Relaxed structures from a DFT study of a free-standing (010) film of 2 cation layers cut from monoclinic (P21/c) Hf0.5Zr0.5O2; Hf and Zr in alternate planes, bare

They can include metastable forms, forms that only their symmetry keeps from distorting, and reference structures, such as a clean host or a free molecule. Many lattices were held, and may come from another functional. Learned potentials proposed many of the starting structures, and made any amorphous part.

A film (2 Hf, 8 O and 2 Zr atoms), relaxed in r2SCAN+rVV10:
12
Lattice="5.1073 0 0 0.8419 5.2008 0 0 0 18.8" pbc="T T F"
O 2.652 3.025 7.009
O 2.983 0.212 7.309
Zr 1.799 1.627 7.938
Hf 3.982 3.83 8.445
O 4.989 1.954 8.785
O 2.593 2.692 9.474
O 5.573 4.395 9.666
O 2.361 0.075 9.901
Zr 4.028 1.284 10.579
Hf 1.979 4.119 10.972
O 0.303 0.545 11.791
O 3.289 2.753 11.776

A film (2 Hf, 8 O and 2 Zr atoms), relaxed in r2SCAN+rVV10:
12
Lattice="5.1073 0 0 0.8419 5.2008 0 0 0 18.8" pbc="T T F"
O 0.684 3.127 7.02
O 2.892 0.131 7.053
Zr 1.535 1.49 7.794
Hf 4.43 3.846 8.281
O 2.769 2.678 8.892
O 5.15 1.816 9.17
O 2.184 0.049 9.329
O 5.399 4.531 10.016
Zr 3.531 1.253 10.412
Hf 2.174 4.247 10.81
O 3.357 2.85 11.499
O 2.093 0.478 11.78

A film (2 Hf, 8 O and 2 Zr atoms), relaxed in r2SCAN+rVV10:
12
Lattice="5.1073 0 0 0.8419 5.2008 0 0 0 18.4" pbc="T T F"
O 2.619 0.513 6.983
O 5.549 3.117 6.983
Zr 1.53 1.814 7.979
Hf 4.505 4.415 8.039
O 5.166 0.494 8.712
O 3.001 3.137 8.712
O 2.613 0.494 9.688
O 5.554 3.137 9.688
Zr 4.084 1.815 10.421
Hf 1.951 4.415 10.361
O 5.173 0.514 11.417
O 2.996 3.118 11.417
